Relaxed structures: C2/c SrSiO3(10-1) on C2221 Y3TaO7(110)

1 cell of SrSiO3(10-1) on 2 of Y3TaO7(110), with [010] along [001]; the film is strained by +4.3% and −1.8% in the plane and −0.8% along its normal. The learned potential PET-MAD placed the film on the substrate, for up to three pairs of terminations. DFT then relaxed up to 6 Å on each side of the interface, with the rest of the substrate held and the rest of the film rigid, and the same atoms of each slab alone.

The interface (156 O, 24 Si, 24 Sr, 12 Ta and 36 Y atoms), relaxed in r2SCAN+rVV10:
252
Lattice="0 7.4245 0 -12.8481 0 0 0 0 50.4" pbc="T T F"
O -9.116 2.911 6.571
O -2.692 2.911 6.571
O -6.574 3.998 7.745
O -0.15 3.998 7.745
O -6.636 7.154 7.731
O -0.212 7.154 7.731
O -9.013 5.577 7.839
O -2.589 5.577 7.839
O -10.273 0.383 8.01
O -3.849 0.383 8.01
Ta -8.492 3.655 8.042
Ta -2.068 3.655 8.042
Y -11.876 1.955 8.18
Y -5.452 1.955 8.18
Y -11.462 5.593 8.182
Y -5.038 5.593 8.182
Ta -8.443 7.366 8.368
Ta -2.019 7.366 8.368
O -7.814 1.823 8.713
O -1.39 1.823 8.713
O -10.462 3.604 8.792
O -4.038 3.604 8.792
O -8.305 3.871 10.245
O -1.881 3.871 10.245
O -8.434 7.16 10.212
O -2.01 7.16 10.212
O -11.773 1.746 10.308
O -5.349 1.746 10.308
O -11.733 5.653 10.364
O -5.309 5.653 10.364
Y -7.485 1.853 11.032
Y -1.061 1.853 11.032
Y -10.441 3.727 11.032
Y -4.017 3.727 11.032
Y -7.357 5.468 11.44
Y -0.933 5.468 11.44
Y -10.739 0 11.487
Y -4.315 0 11.487
O -9.542 1.867 12.057
O -3.118 1.867 12.057
O -9.446 5.568 12.111
O -3.022 5.568 12.111
O -6.532 0.188 12.316
O -0.108 0.188 12.316
O -6.658 3.405 12.412
O -0.234 3.405 12.412
O -10.857 7.236 13.81
O -4.433 7.236 13.81
O -6.94 5.568 13.896
O -0.516 5.568 13.896
O -10.906 4.02 13.96
O -4.482 4.02 13.96
Ta -12.794 0 14.31
Ta -6.37 0 14.31
Y -9.802 1.91 14.302
Y -3.378 1.91 14.302
Ta -12.786 3.712 14.298
Ta -6.362 3.712 14.298
Y -9.354 5.622 14.307
Y -2.93 5.622 14.307
O -8.249 0.308 14.648
O -1.825 0.308 14.648
O -12.216 1.856 14.713
O -5.792 1.856 14.713
O -8.299 3.524 14.799
O -1.875 3.524 14.799
O -12.498 7.117 16.196
O -6.074 7.117 16.196
O -12.624 3.9 16.292
O -6.2 3.9 16.292
O -9.71 1.856 16.497
O -3.286 1.856 16.497
O -9.627 5.568 16.556
O -3.203 5.568 16.556
Y -11.814 1.802 17.128
Y -5.39 1.802 17.128
Y -8.414 3.712 17.18
Y -1.99 3.712 17.18
Y -8.64 0 17.498
Y -2.216 0 17.498
Y -11.663 5.515 17.55
Y -5.239 5.515 17.55
O -7.426 1.856 18.123
O -1.002 1.856 18.123
O -7.343 5.568 18.182
O -0.919 5.568 18.182
O -10.853 0.188 18.386
O -4.429 0.188 18.386
O -10.979 3.405 18.482
O -4.555 3.405 18.482
O -2.331 3.945 19.905
O -4.817 5.567 19.935
O -8.757 7.234 19.867
O -2.335 7.22 19.923
O -8.789 3.965 19.958
O -11.252 5.561 19.966
Y -7.702 1.905 20.346
Y -1.244 1.915 20.35
Ta -10.656 3.709 20.376
Ta -4.205 3.721 20.355
Y -7.287 5.568 20.367
Y -0.843 5.562 20.39
Ta -10.671 7.397 20.402
Ta -4.267 7.409 20.371
O -6.176 0.251 20.8
O -10.155 1.846 20.777
O -3.692 1.84 20.786
O -6.148 3.488 20.779
O -12.578 0.25 20.861
O -12.563 3.511 20.851
O -10.283 7.043 22.248
O -4.041 4.015 22.299
O -4.077 7.054 22.269
O -7.635 1.989 22.498
O -1.19 2.064 22.519
O -10.447 3.938 22.457
O -7.582 5.432 22.567
O -1.185 5.429 22.591
Y -3.217 1.715 23.14
Y -6.199 3.697 23.079
Y -9.661 1.701 23.188
Y -12.667 3.713 23.232
Y -6.414 7.356 23.238
Y -0.173 0.035 23.326
Y -3.222 5.624 23.788
O -5.293 1.779 23.865
Y -9.702 5.578 23.902
O -11.718 1.765 24.01
O -2.18 0.127 24.249
O -8.486 0.025 24.269
O -5.415 5.525 24.394
O -11.85 5.846 24.367
O -2.86 3.337 24.735
O -8.909 2.177 25.231
Si -8.336 0.698 25.82
O -0.412 3.43 25.953
Si -1.974 3.687 26.014
Sr -4.705 1.816 26.137
O -2.18 5.325 26.171
O -8.404 6.171 26.23
Sr -11.113 2.297 26.27
O -10.344 4.509 26.253
O -6.82 0.813 26.371
O -4.021 7.15 26.789
Sr -12.422 5.715 27.023
Sr -6.079 5.808 27.053
Si -9.206 5.138 27.189
O -9.277 0.885 27.255
O -2.663 2.965 27.333
Si -2.831 6.305 27.361
O -11.689 0.672 28.125
O -5.181 3.196 28.122
O -8.189 4.257 28.056
O -1.612 6.963 28.141
O -10.085 6.032 28.319
O -3.534 5.21 28.404
Si -10.174 0.251 28.481
Si -3.693 3.581 28.542
Sr -7.357 2.012 28.715
Sr -0.92 1.773 28.851
O -12.797 4.338 29.283
O -6.416 6.814 29.331
O -9.451 0.672 29.837
O -2.979 3.116 29.882
Sr -8.529 5.49 30.396
Sr -2.096 5.713 30.468
Si -12.109 4.021 30.698
Si -5.685 7.183 30.699
O -5.812 1.419 30.887
O -12.224 2.359 30.898
O -1.281 0.555 31.039
O -7.707 3.208 31.027
O -10.624 4.442 31.085
O -4.186 6.814 31.074
Si -0.197 1.318 31.922
Sr -9.834 1.888 31.92
Sr -3.409 1.889 31.919
Si -6.624 2.459 31.917
O -0.211 4.68 31.909
O -6.608 6.52 31.929
O -11.963 0.565 32.81
O -5.543 3.224 32.8
O -2.636 4.385 32.756
O -9.044 6.759 32.752
O -7.447 1.419 32.94
O -1.006 2.359 32.952
Si -1.137 4.019 33.138
Si -7.559 7.18 33.139
Sr -4.685 5.508 33.431
Sr -11.124 5.696 33.423
O -3.798 0.651 34.027
O -10.239 3.088 34.046
O -0.414 4.41 34.502
O -6.85 6.841 34.523
Sr -12.367 1.788 35.125
Sr -5.958 1.98 35.119
Si -3.086 0.309 35.409
Si -9.511 3.471 35.411
O -9.638 5.131 35.599
O -3.202 6.071 35.609
O -11.532 6.92 35.738
O -1.602 0.73 35.796
O -8.012 3.102 35.786
O -5.106 4.267 35.751
O -4.037 0.968 36.62
O -10.434 2.808 36.641
Si -4.022 5.031 36.634
Sr -7.235 5.601 36.63
Sr -0.812 5.6 36.632
Si -10.45 6.171 36.628
O -6.462 0.672 37.468
O -0.021 3.047 37.463
O -2.941 4.277 37.522
O -9.368 6.936 37.512
O -11.272 5.131 37.652
O -4.831 6.071 37.664
Si -4.963 0.307 37.849
Si -11.385 3.467 37.851
Sr -8.511 1.796 38.143
Sr -2.102 1.984 38.135
O -7.581 4.383 38.711
O -1.157 6.824 38.708
O -4.246 0.668 39.218
O -10.671 3.136 39.23
Sr -3.448 5.426 39.876
Sr -9.874 5.776 39.874
Si -7.008 4.022 40.147
Si -0.585 7.188 40.144
O -0.728 1.415 40.319
O -7.149 2.369 40.323
O -9.07 0.608 40.53
O -2.649 3.176 40.537
O -5.537 4.386 40.675
O -11.962 6.822 40.671
O -8.053 4.701 41.242
O -1.629 6.507 41.239
Sr -4.729 1.735 41.28
Sr -11.154 2.045 41.277
Si -7.977 1.384 41.409
Si -1.554 2.398 41.41
O -6.821 0.59 42.147
O -0.396 3.188 42.151
O -10.41 4.453 42.292
O -3.987 6.754 42.294
O -2.397 1.36 42.382
O -8.822 2.421 42.382
Si -8.875 4.085 42.611
Si -2.45 7.119 42.609
Sr -12.635 5.363 42.781
Sr -6.213 5.842 42.787
O -8.036 4.639 43.811
O -1.609 6.562 43.807

The strained slab of C2/c SrSiO3(10-1) alone (72 O, 24 Si and 24 Sr atoms), relaxed in r2SCAN+rVV10:
120
Lattice="0 7.4245 0 -12.8481 0 0 0 0 33.6" pbc="T T F"
O -9.046 0.906 7.274
O -2.625 2.85 7.271
Sr -4.465 1.649 8.281
Sr -10.889 2.102 8.284
Si -8.209 0.353 8.478
Si -1.785 3.399 8.475
O -1.846 5.063 8.703
O -8.271 6.114 8.703
O -6.672 0.716 8.801
O -0.249 3.034 8.795
O -10.264 4.273 8.939
O -3.84 6.904 8.94
Si -9.107 5.072 9.677
Si -2.684 6.103 9.678
O -9.031 0.966 9.845
O -2.606 2.784 9.841
Sr -12.352 5.436 9.789
Sr -5.929 5.739 9.79
O -11.551 0.651 10.396
O -5.126 3.097 10.393
O -8.006 4.303 10.554
O -1.583 6.87 10.559
O -3.513 5.112 10.758
O -9.935 6.062 10.76
Si -10.081 0.289 10.935
Si -3.656 3.46 10.931
Sr -0.781 1.705 11.208
Sr -7.206 2.048 11.206
O -12.834 4.344 11.844
O -6.417 6.814 11.855
O -9.516 0.651 12.376
O -3.089 3.099 12.372
Sr -8.56 5.497 12.933
Sr -2.143 5.68 12.927
Si -12.118 4.009 13.226
Si -5.695 7.171 13.227
O -5.822 1.407 13.415
O -12.234 2.347 13.426
O -1.29 0.543 13.567
O -7.716 3.196 13.555
O -10.634 4.43 13.613
O -4.196 6.802 13.602
Sr -9.844 1.876 14.448
Sr -3.419 1.877 14.447
Si -6.634 2.447 14.445
O -0.221 4.668 14.437
Si -0.207 1.306 14.45
O -6.618 6.508 14.457
O -11.973 0.553 15.338
O -5.552 3.212 15.328
O -2.646 4.372 15.284
O -9.053 6.747 15.28
O -7.456 1.406 15.468
O -1.016 2.347 15.48
Si -1.147 4.007 15.666
Si -7.569 7.167 15.667
Sr -4.695 5.496 15.959
Sr -11.134 5.684 15.951
O -3.807 0.639 16.555
O -10.248 3.076 16.574
O -0.424 4.398 17.03
O -6.859 6.829 17.051
Sr -5.968 1.968 17.647
Sr -12.377 1.776 17.653
Si -3.096 0.297 17.937
Si -9.52 3.459 17.939
O -9.647 5.119 18.127
O -3.212 6.059 18.137
O -1.611 0.717 18.324
O -8.021 3.09 18.314
O -5.116 4.255 18.279
O -11.542 6.908 18.266
O -4.046 0.955 19.148
O -10.443 2.796 19.169
Si -4.032 5.018 19.162
Sr -7.244 5.589 19.158
Sr -0.821 5.588 19.16
Si -10.459 6.159 19.156
O -6.471 0.66 19.996
O -0.031 3.035 19.991
O -2.95 4.265 20.05
O -9.378 6.924 20.04
O -11.282 5.119 20.18
O -4.841 6.059 20.192
Si -4.972 0.295 20.377
Si -11.394 3.455 20.379
Sr -8.52 1.784 20.671
Sr -2.111 1.972 20.663
O -7.591 4.371 21.239
O -1.167 6.812 21.235
O -4.255 0.656 21.746
O -10.681 3.123 21.758
Sr -3.457 5.414 22.404
Sr -9.883 5.764 22.402
Si -7.017 4.01 22.675
Si -0.595 7.175 22.672
O -0.737 1.403 22.847
O -7.158 2.357 22.851
O -9.08 0.596 23.058
O -2.659 3.163 23.065
O -5.547 4.374 23.203
O -11.972 6.81 23.199
Sr -4.739 1.723 23.808
Sr -11.164 2.032 23.805
O -8.062 4.689 23.77
O -1.638 6.495 23.767
Si -7.987 1.372 23.937
Si -1.563 2.386 23.938
O -6.83 0.578 24.675
O -0.405 3.175 24.679
O -10.42 4.441 24.82
O -3.996 6.741 24.822
O -2.407 1.347 24.91
O -8.831 2.409 24.91
Si -8.885 4.072 25.139
Si -2.46 7.107 25.137
Sr -12.645 5.351 25.309
Sr -6.222 5.83 25.315
O -8.046 4.627 26.339
O -1.619 6.55 26.335

The interface (156 O, 24 Si, 24 Sr, 12 Ta and 36 Y atoms), relaxed in r2SCAN+rVV10:
252
Lattice="0 7.4245 0 -12.8481 0 0 0 0 50.4" pbc="T T F"
O -10.548 3.737 6.59
O -4.124 3.737 6.59
O -7.382 1.874 6.738
O -0.958 1.874 6.738
O -7.415 5.501 6.946
O -0.991 5.501 6.946
Y -9.498 1.954 7.298
Y -3.074 1.954 7.298
Y -12.584 3.684 7.445
Y -6.16 3.684 7.445
Y -9.423 5.281 7.707
Y -2.999 5.281 7.707
Y -6.603 7.416 7.786
Y -0.179 7.416 7.786
O -11.442 5.785 8.327
O -5.018 5.785 8.327
O -11.543 1.722 8.358
O -5.119 1.722 8.358
O -8.778 0.171 8.565
O -2.354 0.171 8.565
O -8.801 3.376 8.721
O -2.377 3.376 8.721
O -6.569 3.981 10.104
O -0.145 3.981 10.104
O -6.606 7.205 10.1
O -0.182 7.205 10.1
O -9.032 5.548 10.175
O -2.607 5.548 10.175
Y -11.878 1.871 10.542
Y -5.454 1.871 10.542
Y -11.466 5.624 10.526
Y -5.042 5.624 10.526
Ta -8.446 3.713 10.594
Ta -2.022 3.713 10.594
Ta -8.531 7.417 10.57
Ta -2.107 7.417 10.57
O -10.393 0.242 11.016
O -3.969 0.242 11.016
O -7.907 1.852 10.98
O -1.483 1.852 10.98
O -10.393 3.516 11.063
O -3.97 3.516 11.063
O -8.303 3.9 12.55
O -1.879 3.9 12.55
O -8.177 7.117 12.454
O -1.753 7.117 12.454
O -11.813 1.856 12.754
O -5.388 1.856 12.754
O -11.73 5.568 12.813
O -5.306 5.568 12.813
Y -7.493 1.802 13.385
Y -1.069 1.802 13.385
Y -10.516 3.712 13.438
Y -4.092 3.712 13.438
Y -10.742 0 13.755
Y -4.318 0 13.755
Y -7.341 5.515 13.807
Y -0.917 5.515 13.807
O -9.528 1.856 14.38
O -3.105 1.856 14.38
O -9.446 5.568 14.439
O -3.022 5.568 14.439
O -6.532 0.188 14.643
O -0.108 0.188 14.643
O -6.658 3.405 14.739
O -0.234 3.405 14.739
O -10.857 7.236 16.137
O -4.433 7.236 16.137
O -6.94 5.568 16.223
O -0.516 5.568 16.223
O -10.906 4.02 16.288
O -4.482 4.02 16.288
Ta -12.794 0 16.638
Ta -6.37 0 16.638
Y -9.802 1.91 16.629
Y -3.378 1.91 16.629
Ta -12.786 3.712 16.625
Ta -6.362 3.712 16.625
Y -9.354 5.622 16.634
Y -2.93 5.622 16.634
O -8.249 0.308 16.975
O -1.825 0.308 16.975
O -12.216 1.856 17.04
O -5.792 1.856 17.04
O -8.299 3.524 17.126
O -1.875 3.524 17.126
O -12.498 7.117 18.524
O -6.074 7.117 18.524
O -12.624 3.9 18.62
O -6.2 3.9 18.62
O -9.715 1.835 18.803
O -3.289 1.815 18.814
O -9.599 5.556 18.882
O -3.19 5.598 18.893
Y -8.405 3.682 19.434
Y -1.989 3.693 19.45
Y -11.827 1.722 19.472
Y -5.383 1.748 19.478
Y -8.675 0.009 19.88
Y -11.675 5.547 19.864
Y -5.231 5.586 19.894
Y -2.3 0.021 19.98
O -7.433 1.912 20.505
O -1.033 1.921 20.545
O -10.78 0.13 20.631
O -7.341 5.487 20.637
O -4.442 0.19 20.744
O -10.766 3.367 20.705
O -4.239 3.454 20.683
O -0.959 5.478 20.656
O -11.313 5.503 22.139
O -8.728 7.276 22.235
O -4.803 5.557 22.294
O -2.364 7.257 22.308
Ta -10.727 3.645 22.527
Ta -4.255 3.668 22.515
O -12.555 0.333 22.728
Y -7.688 1.903 22.794
O -8.93 4.152 22.819
Y -7.238 5.634 22.761
Y -0.796 5.668 22.795
Ta -10.686 7.353 22.763
Y -1.247 1.91 22.866
O -2.434 4.106 22.91
O -6.178 0.288 23.044
O -6.093 3.514 23.021
Ta -4.267 7.38 22.971
O -10.197 1.85 23.196
O -3.783 1.895 23.236
O -12.496 3.517 23.284
O -10.56 6.652 24.43
O -4.06 6.893 24.716
O -1.307 1.045 24.858
O -7.84 2.426 24.893
Sr -9.923 1.427 25.833
Sr -3.525 1.772 25.891
O -7.325 4.871 26.042
O -0.838 6.027 25.963
Si -0.664 0.265 26.083
Si -7.093 3.207 26.06
O -2.657 4.017 26.32
O -5.553 2.954 26.373
O -12.034 0.571 26.58
O -9.016 6.915 26.684
Si -1.533 4.886 27.019
Sr -4.709 5.326 27.118
Sr -11.143 5.631 27.134
Si -7.925 5.926 27.224
O -1.604 0.799 27.348
O -7.916 2.616 27.377
O -0.351 4.193 27.848
O -10.428 2.937 27.947
O -6.708 6.546 28.048
O -4.038 0.421 28.068
O -2.35 5.842 28.148
O -8.774 4.928 28.266
Si -2.546 0.038 28.479
Si -8.96 3.292 28.471
Sr -12.499 1.896 28.715
Sr -6.101 1.494 28.751
O -5.192 4.148 29.308
O -11.629 6.592 29.312
O -1.876 0.338 29.887
O -8.348 2.921 29.889
Sr -0.929 5.299 30.363
Sr -7.332 5.45 30.413
Si -4.488 3.787 30.689
Si -10.912 6.949 30.688
O -11.028 1.187 30.887
O -4.615 2.127 30.877
O -6.51 0.338 31.016
O -0.084 2.991 31.029
O -2.989 4.156 31.064
O -9.427 6.528 31.075
Si -5.428 1.087 31.907
Sr -8.638 1.658 31.91
Sr -2.213 1.657 31.908
Si -11.848 2.227 31.912
O -5.412 4.45 31.919
O -11.862 6.29 31.898
O -7.847 4.211 32.742
O -1.439 6.586 32.746
O -4.346 0.322 32.79
O -10.767 2.981 32.8
O -12.657 1.187 32.942
O -6.25 2.127 32.93
Si -6.362 3.791 33.129
Si -12.789 6.951 33.127
Sr -9.928 5.274 33.413
Sr -3.489 5.462 33.421
O -9.042 0.458 34.036
O -2.601 2.895 34.017
O -5.653 4.129 34.513
O -12.066 6.56 34.492
Sr -4.761 1.565 35.108
Sr -11.17 1.758 35.114
Si -8.314 0.075 35.401
Si -1.89 3.237 35.399
O -2.005 4.899 35.599
O -8.441 5.839 35.589
O -10.335 4.05 35.728
O -3.91 6.703 35.74
O -6.815 0.444 35.775
O -0.405 2.816 35.786
O -9.237 0.738 36.63
O -2.84 2.578 36.61
Si -9.253 4.799 36.618
Sr -12.463 5.37 36.621
Sr -6.038 5.369 36.62
Si -2.826 5.94 36.623
O -11.672 0.499 37.453
O -5.265 2.873 37.458
O -8.171 4.034 37.502
O -1.744 6.693 37.512
O -10.075 5.839 37.641
O -3.635 4.899 37.654
Si -10.188 0.078 37.841
Si -3.766 3.239 37.839
Sr -0.905 1.562 38.125
Sr -7.314 1.75 38.132
O -12.809 4.146 38.697
O -6.384 6.587 38.701
O -9.475 0.41 39.219
O -3.049 2.878 39.208
Sr -8.677 5.194 39.863
Sr -2.251 5.544 39.866
Si -12.236 3.783 40.133
Si -5.811 6.948 40.137
O -5.952 1.176 40.312
O -12.379 2.131 40.309
O -1.452 0.37 40.526
O -7.873 2.938 40.52
O -10.766 4.148 40.661
O -4.34 6.584 40.665
O -0.432 4.463 41.229
O -6.856 6.269 41.232
Sr -9.957 1.501 41.266
Sr -3.532 1.811 41.27
Si -0.357 1.148 41.4
Si -6.78 2.162 41.399
O -12.047 0.358 42.14
O -5.624 2.956 42.137
O -2.79 4.217 42.283
O -9.213 6.517 42.282
O -7.625 1.125 42.371
O -1.201 2.186 42.372
Si -1.254 3.851 42.599
Si -7.678 6.886 42.6
Sr -5.016 5.128 42.776
Sr -11.438 5.607 42.771
O -0.412 4.408 43.797
O -6.839 6.331 43.801
